Relaxed structures: amorphous SiO2/HfO2 with an oxide layer of 50% Na and 50% W

Each slab has the added oxide between SiO2 below and HfO2 above. Learned potentials melted, quenched and relaxed it. DFT then relaxed only its middle, for up to 12 steps.

A slab (Hf24Na4O110Si24W4), relaxed in r2SCAN:
166
Lattice="10.5 0 0 0 10.5 0 0 0 30" pbc="T T F"
O 7.487 4.775 5.463
O 4.785 4.361 5.572
O 6.222 2.207 5.735
O 2.153 3.563 5.932
O 9.976 4.324 5.896
O 9.567 6.902 5.928
Si 6.265 3.812 6.021
O 1.538 8.068 6.148
O 0.274 1.742 6.222
Si 8.825 5.439 6.226
O 9.984 9.557 6.317
O 6.051 10.086 6.295
O 8.296 1.01 6.388
Si 0.625 3.317 6.466
Si 3.409 4.463 6.455
O 2.889 5.972 6.476
O 4.306 8.141 6.552
Si 6.728 1.001 6.719
Si 10.488 8.053 6.666
Si 9.77 0.587 6.809
Si 2.859 7.511 6.916
Si 5.507 8.925 7.298
O 6.395 3.799 7.641
O 8.242 5.737 7.712
O 6.797 7.999 7.736
O 0.604 3.731 8.02
O 3.838 4.085 7.989
O 6.477 1.127 8.347
O 0.049 7.833 8.317
O 9.853 0.628 8.416
Si 7.15 6.618 8.529
O 2.609 7.785 8.5
O 4.895 9.647 8.616
Si 5.287 4.387 8.651
O 5.663 5.964 8.717
Si 1.278 8.275 9.263
Si 5.561 0.359 9.477
Si 0.994 3.525 9.561
O 1.301 9.862 9.575
Si 0.315 0.641 9.706
O 1.282 1.939 9.785
O 5.339 3.603 10.037
O 7.686 6.65 10.098
O 2.193 4.432 10.208
O 10.143 3.936 10.335
O 4.231 0.693 10.44
O 6.71 0.273 10.621
O 1.216 7.545 10.686
O 9.845 0.567 10.988
O 3.541 8.772 11.543
Si 5.416 3.812 11.643
Si 7.615 6.157 11.694
Si 2.494 4.757 11.796
Si 3.879 10.357 11.814
Si 10.046 4.104 11.94
O 6.35 5.103 11.898
Si 2.277 7.788 11.894
Si 6.515 0.882 12.124
O 6.106 2.449 12.212
O 3.878 3.979 12.187
O 8.961 5.27 12.166
O 2.819 6.306 12.204
Si 9.477 1.084 12.489
O 9.579 2.681 12.536
O 1.067 4.387 12.52
O 2.584 0.399 12.637
O 5.267 10.476 12.709
O 7.947 0.612 12.847
O 7.565 7.327 12.759
O 1.403 8.549 13.042
O -0.001 0.227 13.414
Na 9.41 8.416 13.441
Si 1.504 10.117 13.599
Na 6.286 8.641 14.056
Na 7.979 5.943 14.958
O 9.334 2.315 15.119
O 1.865 10.038 15.123
O 8.304 8.83 15.496
O 5.042 9.861 15.51
O 9.979 4.985 15.609
O 5.732 5.594 15.67
O 4.347 3.168 16.116
W 10.226 3.338 16.171
O 1.456 2.762 16.352
O 10.136 0.149 16.679
O 7.328 0.645 16.789
W 5.282 4.508 16.95
W 8.547 9.865 16.905
Hf 1.541 9.697 17.055
O 6.809 3.533 17.235
O 3.273 8.337 17.223
W 4.757 9.483 17.158
O 0.343 8.156 17.339
O 3.308 0.459 17.354
O 6.046 8.219 17.379
Hf 3.117 2.526 17.649
O 3.453 4.807 17.712
O 9.576 3.137 17.87
O 5.466 5.774 18.497
O 8.355 8.814 18.454
O 5.546 0.034 18.598
Hf 6.736 1.95 18.577
O 4.826 2.626 18.732
O 1.125 0.271 18.792
O 1.307 5.749 18.792
O 8.587 6.179 18.91
Hf 3.339 6.578 18.9
O 8.623 0.866 19
Hf 10.42 7.229 19.032
Hf 6.769 7.219 19.188
Hf 10.411 1.91 19.289
O 1.819 2.919 19.26
O 4.684 8.023 19.649
O 1.955 8.092 19.57
O 7.363 3.27 19.896
Na 5.2 4.209 20.426
Hf 1.382 4.58 20.425
O 10.107 8.671 20.433
Hf 8.486 9.938 20.445
Hf 8.497 4.753 20.45
Hf 1.462 9.749 20.506
Hf 5.151 9.808 20.503
O 10.146 3.406 20.573
O 6.938 8.637 20.609
O 3.177 5.639 20.689
O 3.296 0.142 20.857
O 6.72 0.652 20.893
O 6.891 5.941 20.888
O 10.33 5.919 20.915
O 10.323 0.659 20.972
O 1.534 4.673 22.58
O 5.037 4.67 22.579
O 8.531 4.672 22.578
O 1.539 9.923 22.584
O 5.032 9.921 22.578
O 8.533 9.921 22.581
O 5.032 1.949 22.777
O 8.534 1.948 22.775
O 1.534 1.951 22.776
O 1.535 7.201 22.775
O 5.035 7.198 22.773
O 8.535 7.2 22.775
Hf 3.283 0.836 23.066
Hf 6.782 0.837 23.063
Hf 10.284 0.838 23.066
Hf 3.284 6.087 23.061
Hf 6.783 6.087 23.061
Hf 10.284 6.088 23.062
Hf 1.534 3.424 24.165
Hf 5.034 3.424 24.166
Hf 8.533 3.424 24.163
Hf 1.536 8.672 24.167
Hf 5.035 8.673 24.163
Hf 8.534 8.673 24.166
O 3.285 4.719 24.537
O 6.784 4.721 24.539
O 10.281 4.72 24.536
O 3.287 9.968 24.543
O 6.781 9.97 24.538
O 10.283 9.969 24.541
O 3.282 2.277 24.592
O 6.784 2.278 24.587
O 10.283 2.279 24.59
O 3.286 7.525 24.588
O 6.785 7.527 24.587
O 10.285 7.527 24.589

A slab (Hf24Na4O110Si24W4), relaxed in r2SCAN:
166
Lattice="10.5 0 0 0 10.5 0 0 0 29" pbc="T T F"
O 8.751 1.072 5.003
O 0.899 1.515 5.12
O 9.747 3.645 5.211
O 7.981 8.925 5.281
O 6.188 0.344 5.481
O 3.649 1.097 5.535
O 9.071 6.394 5.487
Si 9.928 2.061 5.591
Si 7.746 10.481 5.721
O 7.373 4.471 5.86
Si 8.949 4.845 5.992
Si 2.13 1.106 6.119
Si 8.864 7.868 6.162
O 10.311 8.581 6.241
Si 5.07 1.144 6.333
O 5.533 2.681 6.5
O 1.906 10.106 6.695
Si 6.373 3.944 7.01
O 9.815 1.931 7.22
O 8.029 0.079 7.326
O 2.064 2.247 7.252
O 5.334 5.141 7.351
Si 0.784 9.171 7.378
O 9.45 4.824 7.549
O 8.181 7.773 7.647
O 4.922 0.519 7.833
O 1.421 7.861 8.064
Si 9.256 0.728 8.159
O 7.304 3.575 8.304
O 10.433 10.126 8.391
O 3.167 4.187 8.5
Si 4.35 5.271 8.62
Si 2.384 2.801 8.715
O 3.718 6.763 8.699
Si 8.521 4.512 8.848
O 3.295 9.447 8.908
O 7.577 5.777 9.047
Si 2.675 7.959 9.102
Si 4.13 0.287 9.199
Si 8.181 7.244 9.18
O 3.46 1.768 9.46
O 8.737 1.274 9.566
O 1.059 2.608 9.61
O 9.693 7.094 9.813
O 5.236 5.34 9.987
O 9.45 4.536 10.197
O 6.997 7.73 10.204
O 1.944 8.111 10.546
O 4.948 10.472 10.562
Si 10.217 5.879 10.824
Si 5.814 6.697 10.794
Na 5.344 2.996 10.933
O 1.273 5.351 10.991
O 4.629 7.791 11.009
O 1.437 0.331 11.08
Si 0.983 1.9 11.105
Si 8.476 1.635 11.163
O 7.468 2.82 11.409
Si 1.738 9.311 11.647
O 9.999 2.008 11.706
Si 4.692 9.281 11.685
O 8.022 0.254 11.881
O 1.999 2.884 11.934
Si 2.078 4.511 12.168
O 3.695 4.847 12.244
O 6.157 5.983 12.213
O 9.736 6.365 12.294
O 3.217 9.483 12.35
O 0.526 8.78 12.545
O 5.921 9.33 12.686
Na 8.081 4.536 12.812
O 8.409 8.461 13.014
Si 7.462 9.768 13.027
Si 9.882 7.786 13.237
O 1.471 4.838 13.602
W 4.909 5.449 13.663
O 4.44 6.976 14.262
O 6.397 4.804 14.49
O 7.337 10.427 14.48
O 10.247 7.521 14.727
O 3.982 4.301 14.879
O 0.03 3.084 15.358
Hf 1.934 4.068 15.354
Na 1.758 7.887 15.667
O 5.223 1.681 15.847
O 2.511 10.075 15.94
O 2.584 2.25 15.969
O 7.662 2.845 16.072
O 9.2 0.562 16.19
Hf 6.782 0.36 16.32
W 9.346 2.283 16.433
Hf 5.745 3.926 16.399
W 3.569 0.818 16.53
O 1.853 5.546 16.528
O 5 9.789 16.521
Na 9.301 8.165 16.651
O 5.287 5.886 16.947
O 9.038 5.833 17.37
O 7.24 9.201 17.455
Hf 5.505 8.071 17.6
O 4.58 3.279 17.827
O 9.946 2.443 18.088
O 7.076 1.254 18.225
O 6.87 4.275 18.238
O 0.479 7.702 18.185
O 3.402 0.943 18.3
O 3.586 7.46 18.265
Hf 1.642 6.045 18.478
O 6.836 6.796 18.737
W 8.278 5.69 18.905
Hf 4.903 5.358 18.988
O 3.035 4.642 19.148
O 0.354 4.716 19.078
O 5.357 9.155 19.339
Hf 3.667 2.632 19.612
Hf 7.177 10.197 19.595
Hf 6.936 2.763 19.746
O 8.902 9.367 19.689
O 1.861 9.527 19.889
Hf 10.391 3.085 20
O 8.53 4.103 19.989
Hf 0.182 8.503 19.963
Hf 3.494 8.441 20.091
O 1.73 2.247 20.214
O 9.114 6.716 20.162
O 5.425 1.354 20.255
O 8.593 1.56 20.32
O 5.268 3.831 20.267
O 1.825 7.002 20.333
O 4.885 6.749 20.371
O 3.506 5.143 21.913
O 7.007 5.144 21.911
O 0.014 5.15 21.916
O 0.007 10.4 21.911
O 3.508 10.395 21.909
O 7.012 10.393 21.909
O 0.009 2.428 22.102
O 3.509 2.421 22.106
O 7.011 2.42 22.105
O 0.011 7.676 22.105
O 3.509 7.67 22.108
O 7.011 7.67 22.106
Hf 1.757 1.309 22.391
Hf 5.259 1.307 22.393
Hf 8.761 1.308 22.395
Hf 1.759 6.557 22.4
Hf 5.259 6.556 22.396
Hf 8.761 6.559 22.395
Hf 0.01 3.893 23.497
Hf 3.508 3.892 23.497
Hf 7.01 3.892 23.494
Hf 0.01 9.146 23.495
Hf 3.51 9.143 23.493
Hf 7.011 9.143 23.494
O 1.758 2.744 23.92
O 5.26 2.744 23.919
O 8.761 2.744 23.922
O 1.76 5.187 23.876
O 5.258 5.185 23.869
O 8.757 5.186 23.866
O 1.76 7.997 23.923
O 5.26 7.995 23.92
O 8.761 7.995 23.922
O 1.758 10.438 23.864
O 5.259 10.436 23.866
O 8.758 10.436 23.869

A slab (Hf24Na4O110Si24W4), relaxed in r2SCAN:
166
Lattice="10.5 0 0 0 10.5 0 0 0 30" pbc="T T F"
O 8.5 3.417 5.05
O 6.526 1.433 5.568
Si 7.221 2.867 5.969
O 3.839 0.305 6.138
O 5.876 3.805 6.182
Si 9.366 3.855 6.439
Si 5.399 0.698 6.534
O 9.153 5.465 6.592
O 0.466 3.497 6.659
O 6.089 9.77 6.802
O 1.533 9.385 6.989
Si 2.679 0.043 7.286
O 8.234 2.994 7.322
O 3.312 3.668 7.282
O 7.688 7.738 7.38
O 1.906 1.447 7.518
Si 4.943 3.433 7.493
Si 1.785 3.06 7.584
O 5.182 1.82 7.725
Si 8.811 6.591 7.713
O 10.291 7.312 7.905
Si 6.584 8.789 7.97
Si 1.046 8.331 8.168
O 2.461 7.602 8.611
O 5.242 8.067 8.592
O 3.459 9.999 8.632
O 5.672 4.279 8.673
O 8.081 5.749 8.91
O 7.314 9.8 9.018
O 1.367 3.552 9.081
Si 3.756 8.474 9.163
O 0.505 9.265 9.382
Si 6.808 5.004 9.584
O 10.165 2.179 10.255
O 7.544 3.806 10.402
Si 0.584 3.525 10.455
O 6.071 6.16 10.465
Si 6.869 10.155 10.56
O 10.398 4.983 10.741
O 4.058 8.047 10.712
O 5.735 0.805 10.784
Si 0.204 8.92 10.981
O 8.124 0.44 11.145
O 9.67 7.577 11.164
Si 5.468 7.422 11.299
O 6.502 8.731 11.324
Si 9.494 1.228 11.383
O 4.21 2.799 11.439
O 1.601 3.314 11.664
O 1.514 8.431 11.749
O 10.412 10.404 11.662
Si 9.804 6.041 11.844
Si 5.474 1.922 11.961
Si 7.949 3.651 11.966
O 9.065 2.482 12.408
Si 3.023 3.391 12.391
O 8.457 5.178 12.376
O 6.59 2.974 12.534
O 3.386 4.914 12.765
O 5.269 6.804 12.794
O 3.034 10.145 12.886
O 0.182 6.293 13.172
Si 2.175 8.795 13.193
O 5.116 1.094 13.307
O 2.852 2.305 13.594
Si 3.953 6.192 13.622
O 2.972 7.465 13.608
Si 3.581 0.863 13.781
Na 7.192 8.169 14.07
O 1.185 9.172 14.384
O 9.009 9.661 14.505
Si 0.344 6.131 14.792
O 5.221 8.969 14.803
Na 8.312 1.421 15.021
O 1.799 5.521 15.085
O 4.268 5.624 15.117
O 9.843 4.868 15.158
O 3.52 0.476 15.355
O 7.42 3.468 15.511
O 7.304 6.327 15.499
O 10.357 7.403 15.642
W 10.257 9.423 15.713
O 0.339 0.689 15.869
W 8.217 4.92 16.011
O 6.54 0.583 16.1
W 5.152 10.056 16.186
O 2.848 2.958 16.288
W 2.945 4.698 16.415
Na 5.534 6.721 16.791
Hf 2.112 0.734 17.072
O 9.04 9.38 17.112
O 5.497 8.785 17.435
O 1.32 9.458 17.417
O 1.553 4.936 17.543
O 4.006 0.192 17.725
O 4.225 5.043 17.663
O 8.446 4.924 17.776
O 1.699 1.005 18.97
Hf 8.333 9.226 19.005
O 6.989 7.682 19.11
O 10.067 2.902 19.229
O 3.06 3.049 19.243
O 10.126 8.098 19.3
O 6.515 3.772 19.373
Hf 1.274 4.125 19.414
Hf 4.967 9.582 19.356
O 6.797 10.4 19.388
O 3.034 8.57 19.46
Hf 1.129 9.527 19.58
Hf 4.632 4.254 19.714
O 9.679 0.051 19.827
Hf 8.448 4.154 19.765
O 10.297 5.342 19.977
O 2.566 5.5 20.136
O 4.392 0.524 20.495
O 4.962 5.981 20.656
Na 6.425 1.659 20.801
Hf 2.935 1.711 20.855
Hf 10.199 1.655 20.884
Hf 9.907 7.012 20.938
Hf 6.638 7.056 20.928
Hf 3.197 7.186 20.892
O 8.12 5.718 21.017
O 4.967 8.416 21.244
O 1.366 0.342 21.261
O 8.498 2.825 21.303
O 1.257 3.064 21.286
O 1.265 8.024 21.308
O 8.325 8.347 21.319
O 4.537 3.14 21.364
O 3.062 1.87 23.02
O 6.558 1.874 23.023
O 10.064 1.878 23.018
O 3.063 7.122 23.011
O 6.563 7.125 23.015
O 10.063 7.127 23.019
O 3.063 4.396 23.207
O 6.564 4.4 23.21
O 10.062 4.404 23.216
O 3.064 9.649 23.213
O 6.565 9.653 23.208
O 10.064 9.654 23.205
Hf 1.31 3.285 23.502
Hf 4.813 3.281 23.501
Hf 8.314 3.288 23.503
Hf 1.313 8.536 23.497
Hf 4.815 8.535 23.497
Hf 8.314 8.537 23.498
Hf 3.064 0.619 24.604
Hf 6.564 0.619 24.603
Hf 10.065 0.621 24.6
Hf 3.064 5.869 24.595
Hf 6.564 5.872 24.598
Hf 10.064 5.874 24.604
O 1.31 1.913 24.976
O 4.809 1.914 24.98
O 8.315 1.913 24.974
O 1.315 4.723 25.027
O 4.813 4.723 25.021
O 8.311 4.724 25.032
O 1.316 7.165 24.97
O 4.813 7.164 24.969
O 8.313 7.166 24.971
O 1.312 9.971 25.026
O 4.816 9.972 25.025
O 8.315 9.971 25.026

A slab (Hf24Na4O110Si24W4), relaxed in r2SCAN:
166
Lattice="10.5 0 0 0 10.5 0 0 0 29" pbc="T T F"
O 1.021 2.878 5.088
O 8.848 3.365 5.068
O 9.662 0.844 5.219
O 8.934 8.699 5.216
O 3.728 3.622 5.254
O 1.872 5.429 5.275
O 8.555 5.945 5.298
O 5.6 1.878 5.556
Si 10.038 2.383 5.608
O 6.349 4.383 5.55
Si 2.183 3.877 5.684
Si 7.954 4.515 5.814
O 3.03 7.819 5.902
Si 5.149 3.364 6.002
Si 9.135 7.288 6.017
Si 8.817 10.15 5.951
O 4.617 9.996 6.071
O 7.244 10.468 6.067
Si 1.817 6.752 6.23
O 0.26 7.228 6.195
Si 5.798 0.552 6.447
Si 4.233 8.568 6.737
O 5.679 7.827 6.932
O 10.024 2.492 7.236
O 2.139 3.711 7.305
O 8.171 4.303 7.43
O 8.223 7.359 7.376
O 9.385 9.998 7.452
O 4.959 3.397 7.63
O 2.187 6.271 7.742
O 5.723 0.973 8.029
Si 6.803 7.678 8.101
Si 9.48 3.697 8.178
O 1.15 9.013 8.249
O 0.044 4.913 8.281
Si 1.66 4.864 8.337
O 3.749 8.803 8.251
Si 10.202 9.527 8.733
Si 5.562 2.389 8.772
O 6.362 6.383 8.997
O 6.959 8.922 9.143
Si 2.457 8.735 9.268
O 10.456 0.436 9.533
O 6.989 2.561 9.505
O 9.256 3.435 9.726
O 2.159 4.539 9.818
O 9.421 8.591 9.818
O 4.592 2.479 10.018
O 2.769 7.415 10.141
O 2.234 1.746 10.27
Si 7.918 8.672 10.448
O 2.08 9.781 10.492
Si 1.144 0.617 10.594
Si 7.882 3.364 10.569
Si 6.4 6.148 10.61
O 7.091 4.718 10.953
Si 3.561 2.08 11.145
O 7.44 7.294 11.146
O 4.915 6.293 11.232
Si 2.013 4.373 11.414
Si 3.428 6.936 11.559
O 7.768 9.828 11.6
O 8.546 2.674 11.899
O 0.54 3.866 11.903
O 0.412 1.17 11.963
O 3.116 3.358 12.022
O 2.381 5.778 12.09
O 4.111 0.979 12.177
Si 10.135 2.569 12.371
O 3.479 8.043 12.687
O 6.415 1.793 13.323
W 7.397 9.77 13.45
Si 5.007 1.025 13.557
O 0.941 7.641 13.624
O 5.582 9.945 13.742
O 9.952 2.619 13.948
O 7.889 8.206 13.882
Na 0.795 5.368 14.059
O 8.504 0.354 14.307
Na 1.7 1.481 14.407
O 7.478 4.49 14.368
W 2.42 8.187 14.385
O 2.422 9.922 14.403
Hf 7.958 2.517 14.553
O 4.165 1.538 14.806
O 3.813 7.057 15.061
O 4.635 4.253 15.256
O 9.604 6.15 15.3
O 1.479 3.891 15.648
Na 9.917 8.534 15.592
W 8.25 5.257 15.891
O 6.7 1.84 16.049
O 1.626 7.909 16.127
O 6.754 6.457 16.184
O 8.734 3.532 16.262
Hf 4.756 5.857 16.267
O 0.414 1.503 16.434
Hf 4.857 2.658 16.394
O 7.084 9.238 16.494
W 1.215 2.901 17.061
O 3.03 2.445 17.334
Hf 6.888 0.352 17.604
O 3.346 5.778 17.744
O 5.423 4.253 17.78
O 8.458 5.622 17.817
O 9.247 8.418 17.817
O 3.995 8.55 17.82
Hf 7.41 7.738 17.856
Hf 2.245 7.622 17.986
O 5.144 1.335 18.129
O 8.434 1.383 18.191
O 0.195 3.882 18.216
Na 7.444 3.42 18.341
O 1.378 9.166 18.861
O 1.358 1.717 19.047
O 5.896 6.768 18.981
O 6.636 9.344 19.016
O 0.728 6.621 19.098
Hf 3.401 1.629 19.28
Hf 4.511 5.28 19.374
Hf 9.895 1.689 19.53
Hf 9.781 5.333 19.452
Hf 4.825 8.629 19.578
Hf 10.179 8.582 19.551
O 3.654 3.477 20.011
O 3.53 6.996 20.044
O 8.764 6.983 20.045
O 8.948 3.45 20.054
O 3.717 10.336 20.072
O 9.306 10.371 20.082
O 4.864 1.676 21.702
O 10.111 1.673 21.682
O 4.862 5.174 21.701
O 10.111 5.168 21.686
O 4.864 8.67 21.7
O 10.112 8.673 21.684
O 2.336 1.672 21.889
O 7.583 1.669 21.886
O 2.337 5.168 21.892
O 7.582 5.17 21.879
O 2.338 8.673 21.891
O 7.583 8.669 21.876
Hf 3.454 3.42 22.187
Hf 8.7 3.42 22.164
Hf 3.455 6.921 22.184
Hf 8.702 6.92 22.164
Hf 3.452 10.423 22.183
Hf 8.7 10.419 22.163
Hf 0.859 1.669 23.272
Hf 6.119 1.668 23.283
Hf 0.863 5.167 23.274
Hf 6.119 5.169 23.28
Hf 0.863 8.671 23.271
Hf 6.12 8.667 23.279
O 10.069 3.419 23.639
O 10.07 6.921 23.638
O 10.067 10.425 23.637
O 2.011 3.417 23.708
O 4.824 3.424 23.66
O 7.267 3.421 23.697
O 2.01 6.92 23.701
O 4.823 6.921 23.66
O 7.268 6.92 23.695
O 2.008 10.42 23.704
O 4.823 10.423 23.655
O 7.267 10.414 23.697

A slab (Hf24Na4O110Si24W4), relaxed in r2SCAN:
166
Lattice="10.5 0 0 0 10.5 0 0 0 30" pbc="T T F"
O 0.058 4.29 5.372
O 0.013 8.662 5.364
O 8.322 10.027 5.443
O 9.067 2.102 5.48
O 1.52 6.485 5.615
O 8.272 7.332 5.638
O 2.605 4.09 5.737
O 2.578 8.879 5.704
O 6.614 1.457 5.761
O 8.034 4.657 5.834
Si 9.26 3.594 6.041
Si 9.034 8.709 6.013
Si 8.101 0.973 6.117
Si 1.323 4.971 6.112
Si 1.286 8.006 6.092
O 4.821 10.1 6.127
O 4.25 2.17 6.221
O 4.728 7.453 6.258
Si 5.319 1.043 6.617
Si 3.852 3.66 6.649
O 4.949 4.838 6.559
Si 8.076 6.075 6.641
Si 3.943 8.838 6.554
Si 5.199 6.271 7.264
O 6.773 6.34 7.525
O 9.126 8.83 7.638
O 8.233 0.871 7.739
O 9.481 3.463 7.658
O 1.112 4.947 7.74
O 9.29 6.03 7.723
O 1.049 8.034 7.705
O 3.565 8.89 8.133
O 5.707 0.946 8.207
O 3.523 3.583 8.209
Si 10.117 4.784 8.362
Si 10.39 8.672 8.64
O 4.507 6.543 8.711
Si 7.152 0.854 8.958
O 1.491 1.993 8.986
O 0.355 10.105 9.229
Si 2.75 2.937 9.426
Si 3.841 7.881 9.368
O 7.388 2.163 9.906
O 10.036 4.678 9.94
O 10.076 7.707 9.89
Si 0.708 0.974 9.988
O 7.363 10.077 9.967
O 3.74 2.026 10.329
O 2.599 7.364 10.283
O 2.225 4.142 10.383
O 4.726 8.796 10.363
O 9.88 1.683 10.544
Si 8.432 2.07 11.152
O 1.69 0.728 11.257
Si 9.686 4.693 11.504
Si 9.882 7.659 11.497
Si 7.589 9.866 11.605
Si 3.093 1.426 11.709
O 8.59 3.541 11.859
O 9.245 6.198 11.895
Si 2.425 7.261 11.903
O 8.841 8.845 11.877
Si 4.655 9.276 11.916
Si 2.099 4.218 11.988
O 7.946 0.874 12.138
O 4.118 0.288 12.206
O 0.874 7.696 12.196
O 6.235 9.308 12.313
O 0.507 4.263 12.383
O 2.708 5.693 12.424
O 2.791 2.84 12.575
O 3.58 8.205 12.588
O 1.835 0.091 13.999
O 6.199 6.871 14.029
Na 4.695 5.148 14.096
O 6.201 3.322 14.29
Na 9.784 3.561 14.522
O 9.707 1.165 14.667
O 7.782 9.094 14.997
W 0.89 0.977 15.161
O 1.449 2.723 15.313
W 7.007 7.594 15.4
O 2.928 4.867 15.63
W 6.552 3.274 15.995
O 8.289 6.482 16.002
O 8.273 3.735 16.231
Na 8.537 0.289 16.61
O 6.193 1.597 16.623
O 0.225 4.849 16.586
O 5.706 7.98 16.619
O 5.585 4.583 16.703
Na 3.376 6.863 16.743
O 0.903 0.22 16.771
W 1.825 4.069 16.765
Hf 8.918 5.319 17.679
O 1.88 2.516 17.903
O 9.645 2.307 18.34
O 2.416 4.898 18.272
O 7.165 6.071 18.447
O 2.075 7.349 18.5
O 4.843 10.078 18.518
O 4.388 3.034 18.583
O 4.543 6.428 18.629
O 9.689 6.902 18.605
O 9.787 9.835 18.641
Hf 5.665 1.461 18.695
Hf 5.547 8.172 18.666
Hf 0.571 1.017 18.834
O 6.939 3.191 18.775
Hf 5.625 4.736 19.018
O 7.442 0.815 19.34
Hf 0.572 8.292 19.265
O 1.897 9.979 19.288
O 9.014 4.668 19.624
O 7.247 8.4 19.601
Hf 2.686 3.419 19.741
Hf 8.574 2.692 19.986
Hf 2.975 6.501 20.135
Hf 8.22 6.594 20.315
O 4.248 8.251 20.262
Hf 8.495 9.921 20.309
Hf 3.569 10.108 20.393
O 1.595 1.958 20.469
O 4.154 4.665 20.518
O 4.771 1.265 20.562
O 9.824 0.935 20.661
O 1.597 4.919 20.722
O 6.579 5.255 20.817
O 9.589 8.28 20.839
O 1.545 7.717 21.015
O 7.295 2.419 21.669
O 9.78 3.07 21.85
O 2.297 10.494 21.939
O 9.486 6.108 21.978
O 7.309 7.302 22.081
O 7.481 10.132 22.137
O 3.892 6.516 22.197
O 4.797 9.89 22.279
Hf 0.4 4.685 22.443
Hf 5.826 1.236 22.546
Hf 0.685 1.339 22.478
Hf 5.384 4.997 22.464
O 4.689 3.075 22.619
Hf 0.292 7.946 22.7
O 10.334 9.915 22.815
O 1.712 3.235 22.97
Hf 5.963 8.419 23.226
Hf 8.383 2.921 23.389
O 1.328 6.141 23.449
O 7.017 4.416 23.51
Hf 8.172 6.228 23.606
Hf 3.171 10.055 23.681
Hf 8.556 10.199 23.847
O 5.894 6.492 23.912
O 1.875 8.469 23.907
O 9.704 1.471 23.999
O 9.48 4.609 24.032
Hf 3.182 6.729 24.012
O 7.206 1.377 24.054
Hf 3.299 2.826 24.052
O 9.255 7.888 24.092
O 1.977 1.118 24.211
O 4.49 1.136 24.172
O 4.26 8.441 24.445
O 3.629 4.776 24.526
O 7.022 9.177 24.619
